Relaxed structures: amorphous Hf55Sr36Y9 oxide

A learned potential made each cell by melting and quenching, and DFT then relaxed it at 0 K.

A cell of the glass, with its volume free (Hf21O62Sr14Y4), relaxed in r2SCAN+rVV10:
101
Lattice="11.4752 0 0 0 11.4752 0 0 0 11.4752" pbc="T T T"
O 7.374 10.325 0.104
O 5.628 1.855 0.236
O 9.562 0.926 0.448
Hf 7.54 8.247 0.441
Hf 0.273 6.059 0.734
Sr 3.46 6.789 0.782
Sr 5.194 10.586 0.813
Hf 11.446 1.512 0.856
O 1.942 2.46 0.948
O 0.913 11.153 0.939
Hf 4.054 2.696 0.979
Sr 7.27 4.299 1.111
O 4.797 4.64 1.368
O 9.217 9.143 1.364
O 7.774 6.601 1.518
Hf 8.594 11.032 1.482
O 10.131 5.194 1.572
O 3.791 0.678 1.917
O 1.76 5.036 1.997
O 3.25 9.395 1.954
O 0.869 7.317 2.201
O 11.279 2.75 2.373
Hf 2.212 11.042 2.415
O 6.32 8.648 2.461
O 8.479 2.886 2.754
O 7.275 0.199 2.901
O 3.864 3.005 3.084
Hf 1.7 3.32 3.054
Sr 10.767 8.94 3.108
Hf 9.989 4.1 3.233
O 10.017 0.029 3.255
O 3.573 6.625 3.29
Hf 7.304 7.149 3.389
O 1.641 1.284 3.513
O 6.625 5.159 3.519
Hf 4.573 4.866 3.575
Y 4.382 8.638 3.722
Hf 1.542 6.238 3.788
Sr 5.134 1.1 3.949
Hf 8.499 1.344 4.107
O 1.219 10.307 4.112
O 0.284 4.629 4.166
O 8.744 8.12 4.303
O 2.674 4.583 4.546
Hf 0.12 0.674 4.72
O 10.228 2.245 4.781
O 9.058 5.07 4.789
O 4.831 10.424 4.843
O 5.89 7.52 4.851
O 0.48 7.568 4.889
O 6.906 2.416 4.987
O 5.191 4.691 5.549
Hf 7.293 4.448 5.579
Sr 7.25 9.514 5.678
O 3.105 8.526 5.751
O 8.342 0.254 5.899
Hf 1.163 9.135 6.082
O 1.19 1.629 6.19
Sr 9.835 7.094 6.208
O 11.196 10.793 6.213
Sr 3.202 3.406 6.702
Hf 4.084 10.246 6.694
Sr 10.665 3.626 6.803
O 7.307 6.089 6.844
Y 5.082 6.67 6.781
O 4.89 0.54 7.01
Y 6.841 1.685 7.144
O 8.135 3.503 7.16
O 8.913 9.223 7.392
O 2.191 10.521 7.366
O 0.44 8.106 7.55
O 5.276 8.917 7.559
Hf 9.428 11.131 7.617
Hf 0.8 0.598 7.926
O 10.46 1.517 7.917
O 3.677 5.428 7.907
O 5.328 2.962 8.134
O 1.242 3.813 8.286
O 9.826 5.922 8.363
O 7.928 0.514 8.627
Sr 1.502 6.285 8.753
Hf 7.908 5.941 8.868
O 5.85 6.624 8.945
O 11.106 10.678 8.936
O 1.981 1.217 9.404
Y 5.05 4.554 9.433
Sr 10.211 8.393 9.364
Sr 4.496 1.099 9.485
Hf 4.887 8.422 9.6
Sr 8.971 2.303 9.851
O 3.147 7.686 9.935
O 7.36 4.429 10.033
O 4.201 10.265 10.016
Hf 1.575 3.216 10.122
O 8.155 7.476 10.184
Sr 1.706 9.757 10.334
O 3.602 3.289 10.502
O 11.228 2.618 10.73
O 1.417 5.089 10.873
O 0.306 7.581 10.949
O 5.548 8.094 11.43

A cell of the glass, with its volume free (Hf21O62Sr14Y4), relaxed in r2SCAN+rVV10:
101
Lattice="11.4714 0 0 0 11.4714 0 0 0 11.4714" pbc="T T T"
O 4.539 10.458 0.2
O 1.46 10.843 0.179
O 10.405 9.307 0.264
O 7.028 10.8 0.349
O 4.853 5.65 0.412
O 9.738 2.331 0.462
O 0.766 2.362 0.485
O 7.555 4.845 0.472
O 0.266 5.187 0.501
O 5.973 2.088 0.724
Hf 7.805 2.884 0.718
Hf 2.302 1.036 1.027
O 6.955 8.073 0.973
O 1.701 8.301 1.13
Hf 3.153 6.893 1.25
Hf 5.506 0.263 1.449
Hf 6.259 6.318 1.615
Hf 0.111 10.216 1.634
O 2.907 2.959 1.757
Hf 1.188 4.028 1.761
Sr 10.931 7.041 1.777
O 9.878 11.34 1.778
O 3.72 0.446 2.386
Hf 10.377 1.734 2.488
O 2.257 5.62 2.483
O 4.63 7.45 2.479
Sr 8.23 9.536 2.511
O 0.809 0.5 2.563
O 8.368 2.474 2.631
O 11.284 3.477 3.007
O 6.355 11.082 3.079
O 6.307 5.364 3.275
O 9.134 7.16 3.311
O 11.149 9.181 3.315
Sr 4.351 9.938 3.966
Sr 3.357 2.484 4.065
Sr 8.347 4.884 4.255
O 10.211 1.175 4.446
Sr 7.535 1.044 4.736
Sr 4.45 6.334 4.708
Hf 9.919 8.079 4.933
Sr 0.747 10.974 4.863
O 8.475 9.61 5.037
O 3.168 0.258 5.226
O 5.333 2.291 5.399
O 11.376 6.926 5.538
O 3.559 8.487 5.725
O 3.516 4.396 5.812
O 0.311 3.541 6.018
O 8.692 6.669 6.014
O 8.645 3.086 6.083
Hf 10.482 2.108 6.24
O 6.132 5.3 6.32
O 5.957 10.882 6.258
O 10.816 9.551 6.472
Hf 4.486 0.774 6.576
O 0.386 0.762 6.909
Hf 5.073 3.725 6.958
Sr 1.43 7.968 7.038
O 6.516 8.179 6.973
Sr 10.374 5.31 7.135
Y 7.861 9.976 7.065
O 8.931 0.613 7.309
Y 1.975 3.952 7.302
Hf 7.317 6.477 7.425
O 3.456 2.311 7.52
Y 4.676 9.179 7.481
O 6.159 2.119 7.844
Hf 10.883 10.847 8.024
Hf 8.146 2.566 8.114
O 1.108 5.77 8.051
O 10.189 2.828 8.24
O 3.934 11.127 8.194
O 7.877 4.583 8.408
O 4.33 4.677 8.701
O 9.023 7.011 8.719
O 3.466 7.787 8.69
O 1.033 9.976 8.786
Sr 2.034 0.883 9.007
O 9.362 9.842 9.018
O 6.278 9.79 9.219
O 1.248 3.488 9.543
O 6.462 6.609 9.573
O 11.03 0.803 9.664
Sr 5.599 0.663 9.755
Hf 4.431 6.414 9.759
O 10.246 4.742 9.939
Hf 0.818 5.53 10.03
O 0.463 7.561 9.99
Hf 10.081 8.237 10.046
O 7.917 2.184 10.145
Hf 10.93 2.711 10.237
Hf 8.405 5.62 10.177
Y 2.208 9.092 10.51
O 2.651 5.849 10.832
O 3.447 1.316 10.897
Sr 9.131 11.429 10.93
Sr 4.013 3.543 11.079
O 4.2 8.025 11.133
Hf 5.954 9.179 11.073
O 9.281 6.971 11.331

A cell of the glass, with its volume free (Hf22O61Sr14Y2), relaxed in r2SCAN+rVV10:
99
Lattice="11.3154 0 0 0 11.3154 0 0 0 11.3154" pbc="T T T"
O 6.905 4.371 0.216
O 11.175 7.78 0.228
O 3.633 0.658 0.267
O 6.198 6.949 0.297
O 3.659 3.7 0.766
Hf 5.455 11.169 0.775
O 2.133 9.626 0.941
O 0.375 4.803 0.999
O 7.641 11.086 1.073
Hf 7.05 2.608 1.31
Sr 10.945 2.34 1.437
Hf 2.475 5.234 1.37
O 8.737 6.05 1.501
Hf 10.701 6.442 1.709
Sr 7.477 8.627 1.732
Hf 0.23 9.515 1.697
O 5.058 9.524 1.732
Hf 5.897 5.682 1.823
O 5.664 1.24 2.27
O 4.061 6.171 2.297
O 8.642 2.526 2.435
O 10.823 11.238 2.415
Y 3.595 2.344 2.48
O 10.049 8.376 2.482
O 1.772 1.268 2.685
O 6.168 3.884 2.732
O 1.325 6.618 2.667
O 2.328 4.133 3.222
Sr 3.319 8.371 3.2
Sr 8.64 0.283 3.417
O 6.503 6.73 3.39
O 1.246 9.617 3.507
O 10.41 6.089 3.72
Sr 8.543 4.501 3.883
Hf 0.911 0.163 4.028
Hf 0.961 5.247 4.244
O 8.008 9.097 4.203
O 11.056 3.588 4.358
Hf 9.577 7.863 4.428
O 4.158 2.357 4.617
Sr 5.357 0.039 4.731
Sr 4.577 4.891 4.672
O 4.976 8.977 4.937
O 10.543 0.805 5.012
O 2.552 5.923 5.339
Hf 6.605 7.836 5.305
O 8.364 6.644 5.418
O 7.485 0.595 5.526
O 2.157 0.494 5.706
O 10.518 8.744 5.849
Hf 10.633 2.551 6.013
O 8.774 3.293 5.998
O 5.529 6.464 6.276
Hf 3.31 2.137 6.403
O 0.205 5.897 6.37
O 1.861 9.246 6.548
O 1.286 3.204 6.573
Y 7.002 2.135 6.898
Sr 9.128 10.62 6.892
O 4.98 1.307 7.03
O 3.851 4.058 7.039
Sr 3.939 8.305 7.049
O 7.133 8.869 7.107
Hf 2.05 5.076 7.158
Hf 0.474 7.912 7.202
Sr 9.106 5.603 7.438
O 11.29 0.968 7.548
Hf 1.509 10.91 7.601
O 2.072 6.866 8.076
O 10.347 3.299 8.224
O 2.515 1.393 8.281
O 0.006 9.675 8.318
O 7.171 3.852 8.437
Sr 5.397 5.566 8.483
O 8.146 1.299 8.571
O 10.503 7.336 8.702
Hf 0.832 2.437 8.784
O 1.876 4.118 9.027
O 7.479 6.619 8.969
O 5.133 7.964 9.02
Hf 6.994 8.595 9.086
O 8.71 10.072 9.272
O 2.471 10.259 9.323
Hf 8.718 3.148 9.449
Sr 4.117 2.487 10.003
Sr 0.587 5.853 10.031
Hf 10.273 8.926 9.99
O 9.447 4.907 10.148
O 6.225 10.234 10.312
Hf 7.854 0.267 10.383
O 0.936 1.651 10.615
O 8.52 8.108 10.79
O 6.242 1.559 10.905
Hf 7.996 6.08 10.881
Sr 3.943 8.256 11.02
Hf 1.882 11.135 10.952
O 8.826 2.011 11.104
O 2.649 6.335 11.104
O 11.172 10.4 11.128

A cell of the glass, with its volume free (Hf21O62Sr14Y4), relaxed in r2SCAN+rVV10:
101
Lattice="11.4954 0 0 0 11.4954 0 0 0 11.4954" pbc="T T T"
O 0.146 3.203 0.302
O 7.576 7.223 0.368
O 9.348 5.058 0.573
O 4.975 7.694 0.804
Sr 1.864 1.221 0.884
Sr 4.621 3.22 1.123
O 6.294 4.996 1.179
Hf 11.24 4.909 1.258
O 4.371 0.661 1.363
Sr 1.276 8.116 1.353
Sr 9.387 0.078 1.548
Y 6.758 9.078 1.588
Hf 8.002 5.855 1.938
O 7.085 11.254 1.855
O 10.434 9.532 2.239
O 8.887 2.329 2.259
O 2.639 2.995 2.418
O 0.322 0.539 2.498
O 1.306 5.884 2.506
O 9.916 6.49 2.623
O 5.072 9.77 2.767
Hf 5.603 0.292 3.007
Sr 4.766 6.395 3.025
O 5.821 2.372 3.1
O 11.18 4.021 3.133
O 7.102 7.276 3.099
O 3.001 7.956 3.126
Hf 1.772 4.225 3.604
O 7.883 4.654 3.609
Hf 9.786 8.252 3.631
Hf 7.715 2.636 3.727
Hf 0.151 10.494 3.843
O 9.744 0.163 3.925
Y 10.946 1.986 3.906
O 0.341 8.328 3.856
O 8.052 9.402 3.929
O 2.154 10.514 3.855
Hf 3.795 9.433 4.315
Hf 1.759 7.084 4.531
O 7.223 0.784 4.7
Y 9.87 5.091 4.736
O 3.057 5.413 4.652
O 4.646 11.303 4.857
O 1.197 2.955 5.01
O 5.171 7.989 4.98
Sr 2.645 1.075 5.178
O 9.281 2.866 5.155
O 9.032 7.101 5.221
Hf 7.131 7.962 5.233
O 10.295 9.592 5.339
Hf 8.624 10.874 5.347
O 0.356 0.395 5.403
O 0.35 5.916 5.462
O 2.636 8.307 5.815
O 7.399 9.551 6.497
Sr 5.835 1.054 6.727
O 6.704 6.501 6.712
O 9.456 4.795 6.946
O 9.296 0.578 7.002
Sr 1.46 4.214 7.041
Sr 10.643 7.664 7.036
Sr 4.314 7.025 7.104
Hf 11.482 0.286 7.321
Hf 9.165 2.739 7.261
O 3.456 2.02 7.39
O 7.213 3.16 7.452
O 1.913 10.954 7.539
O 11.268 2.282 7.613
Hf 7.845 5.507 7.961
O 3.221 5.355 8.308
O 10.912 10.058 8.352
O 8.779 7.11 8.647
O 0.981 7.165 8.642
O 5.049 0.259 8.843
Hf 3.004 0.673 8.8
Sr 7.303 9.186 8.977
Sr 4.801 3.546 9.061
O 9.493 3.302 9.233
Y 1.514 9.214 9.17
O 1.04 4.166 9.435
O 0.824 0.817 9.466
O 5.329 7.729 9.499
O 6.731 5.107 9.608
Hf 11.304 2.645 9.834
Hf 2.058 5.893 9.884
O 3.21 10.451 10.176
Hf 10.481 10.771 10.192
O 3.458 1.76 10.467
O 2.603 7.824 10.608
O 8.929 9.753 10.686
O 10.037 1.114 10.828
Sr 9.821 7.339 10.802
Hf 4.337 8.823 10.791
Hf 5.128 0.49 10.947
O 6.16 2.113 10.936
O 4.013 5.223 10.932
O 0.33 9.613 10.991
Hf 5.811 6.164 11.059
O 5.92 10.079 11.083
Sr 8.299 2.987 11.31
O 0.499 6.199 11.411

A cell of the glass, with its volume free (Hf21O62Sr14Y4), relaxed in r2SCAN+rVV10:
101
Lattice="11.5099 0 0 0 11.5099 0 0 0 11.5099" pbc="T T T"
O 9.185 7.114 0.118
O 7.309 9.179 0.297
Hf 10.128 1.834 0.396
Sr 3.299 7.202 0.355
Sr 4.301 3.436 0.548
Hf 3.87 11.275 0.63
Hf 0.783 10.827 1.103
Hf 0.686 4.317 1.187
O 11.476 6.161 1.357
O 11.364 9.035 1.392
O 4.303 9.309 1.378
O 8.933 0.988 1.74
O 4.613 1.223 1.746
O 6.967 6.904 1.824
Hf 6.113 8.726 1.833
O 10.411 3.368 1.899
O 0.097 0.988 2.017
O 6.629 3.821 1.965
Sr 9.054 5.431 1.961
O 4.273 5.493 1.972
Sr 9.024 10.044 1.951
O 2.361 11.031 2.25
O 2.048 3.926 2.545
Sr 6.798 1.517 2.756
Hf 6.099 5.451 2.829
O 6.811 10.309 2.853
O 2.177 7.104 3.013
Y 0.069 7.618 3.214
Sr 2.304 1.658 3.39
Hf 10.194 1.73 3.453
Hf 3.002 5.439 3.641
O 9.483 8.31 3.833
Sr 2.982 9.232 3.832
O 5.505 8.242 3.927
O 7.773 5.525 4.122
O 9.68 11.385 4.079
O 10.67 5.886 4.163
O 8.671 2.459 4.521
O 4.919 5.455 4.542
O 0.48 9.457 4.544
O 0.136 1.999 4.756
Hf 6.137 10.122 4.786
O 4.252 10.884 4.878
O 6.45 0.655 5.104
O 2.228 4.717 5.243
Hf 9.072 6.661 5.181
Hf 10.13 9.799 5.24
O 7.972 10.032 5.68
O 2.92 1.793 5.754
Sr 0.026 4.274 5.803
Hf 5.333 7.112 5.779
O 3.338 7.524 5.854
Y 8.448 0.859 6.097
Hf 4.652 0.993 6.146
Sr 7.245 4.093 6.165
O 7.322 7.147 6.205
Sr 1.069 0.28 6.306
O 9.639 8.253 6.488
O 5.647 9.086 6.565
O 9.634 5.542 6.821
O 10.237 11.113 6.824
O 5.483 2.641 6.866
Sr 3.47 3.939 7.115
O 5.309 5.734 7.265
Hf 7.659 8.816 7.402
O 0.931 8.644 7.549
O 8.33 2.4 7.589
O 1.041 5.98 7.65
Hf 2.526 7.444 7.63
O 4.53 0.14 7.886
Y 10.701 7.281 8.087
O 7.224 10.713 8.287
O 1.174 0.352 8.665
O 3.432 8.955 8.691
O 1.615 3.37 8.818
Hf 5.199 10.003 8.811
O 6.272 8.236 8.907
O 3.293 5.985 8.986
O 8.791 8.236 8.999
Sr 6.382 1.736 9.074
Sr 9.231 4.087 9.151
Hf 5.451 5.667 9.318
Sr 9.555 11.061 9.251
Y 1.434 9.78 9.374
O 7.472 5.678 9.545
Hf 1.424 5.286 9.586
O 5.174 3.804 9.808
O 10.95 5.838 9.907
Hf 1.327 1.771 10.021
O 10.954 9.158 10.075
O 1.422 7.393 10.297
O 8.864 1.948 10.438
Hf 7.509 7.551 10.52
O 5.069 10.981 10.543
O 11.33 0.411 11.014
O 5.513 6.863 10.958
O 0.088 3.123 11.077
O 2.794 1.451 11.241
Hf 11.084 7.556 11.267
O 2.186 10.297 11.309
O 2.161 4.842 11.433

A cell of the glass, with its volume free (Hf22O64Sr14Y4), relaxed in r2SCAN+rVV10:
104
Lattice="11.4287 0 0 0 11.4287 0 0 0 11.4287" pbc="T T T"
O 8.262 6.439 0
O 10.756 0.889 0.325
Hf 9.874 7.87 0.28
Hf 2.285 3.421 0.412
O 6.722 0.047 0.65
O 0.239 8.882 0.796
O 3.863 10.751 0.764
O 6.555 4.281 1.102
O 8.97 9.611 1.127
Hf 10.298 2.633 1.427
O 3.505 4.859 1.458
O 2.94 7.664 1.548
O 8.351 1.849 1.586
O 3.593 2.175 1.562
O 0.73 3.534 1.735
Hf 8.033 5.717 1.887
Y 10.521 10.971 2.027
O 1.458 11.198 1.984
O 9.655 6.993 2.126
Sr 5.026 8.884 2.128
Hf 5.047 3.557 2.176
O 9.4 4.254 2.205
Hf 1.519 8.984 2.395
Hf 7.051 0.532 2.541
O 6.638 7.065 2.523
Hf 3.356 0.264 2.64
Hf 3.126 6.154 3.115
O 10.519 1.495 3.153
O 6.156 2.232 3.211
O 5.347 11.055 3.169
Sr 11.172 5.546 3.268
O 1.439 7.286 3.57
O 11.255 9.604 3.561
O 2.981 9.853 3.568
O 8.463 10.982 3.567
O 4.945 4.795 3.703
Sr 8.968 8.501 3.848
Sr 1.109 2.536 4.005
O 7.957 5.487 4.101
O 4.382 7.369 4.063
Sr 8.288 3.112 4.162
O 3.185 1.333 4.323
O 2.159 4.809 4.329
Hf 6.117 6.43 4.532
O 10.376 4.25 5.176
Y 9.877 0.059 5.277
Sr 1.401 9.007 5.404
O 10.44 7.197 5.542
O 7.472 7.519 5.574
Sr 4.623 10.77 5.572
Sr 3.982 3.532 5.697
O 11.375 1.691 5.946
O 8.655 1.585 6.102
Hf 8.991 5.946 6.096
O 5.325 5.667 6.285
Sr 0.887 5.785 6.332
O 11.413 10.544 6.441
O 8.026 4.121 6.511
Hf 10.013 3.08 6.872
O 2.557 10.682 6.877
O 4.657 8.612 7.096
O 8.641 10.467 7.061
O 5.867 0.715 7.246
O 2.172 7.676 7.243
Hf 1.076 0.632 7.258
O 2.717 1.979 7.584
O 2.771 4.937 7.636
O 10.365 5.011 7.633
Hf 4.019 6.69 7.645
O 5.298 3.296 7.741
Hf 7.78 0.56 7.943
Hf 6.649 4.742 7.908
O 8.211 6.344 7.949
Sr 7.029 8.467 7.856
O 0.187 2.75 8.247
Sr 10.737 9.201 8.325
Hf 3.054 9.335 8.376
O 9.016 2.272 8.506
Hf 4.556 1.666 8.577
O 5.66 6.278 8.75
O 0.111 0.154 8.929
Hf 1.994 3.538 8.921
O 6.772 10.526 9.203
O 3.79 11.098 9.309
O 3.728 7.7 9.468
O 1.442 9.296 9.474
O 7.354 4.248 9.691
Y 9.385 5.306 9.654
Hf 10.564 1.694 9.844
O 8.742 0.489 10.046
O 3.527 2.827 10.033
O 9.058 8.784 9.991
O 5.818 1.399 10.111
O 10.853 6.73 10.424
O 1.864 4.835 10.469
O 1.106 2.291 10.585
Hf 5.219 10.876 10.745
Sr 1.762 7.222 10.778
O 9.738 3.305 10.932
Hf 7.995 10.193 10.858
Y 7.515 2.496 10.99
Sr 5.658 6.589 11.021
Sr 1.641 11.226 10.954
O 6.132 9.089 11.215
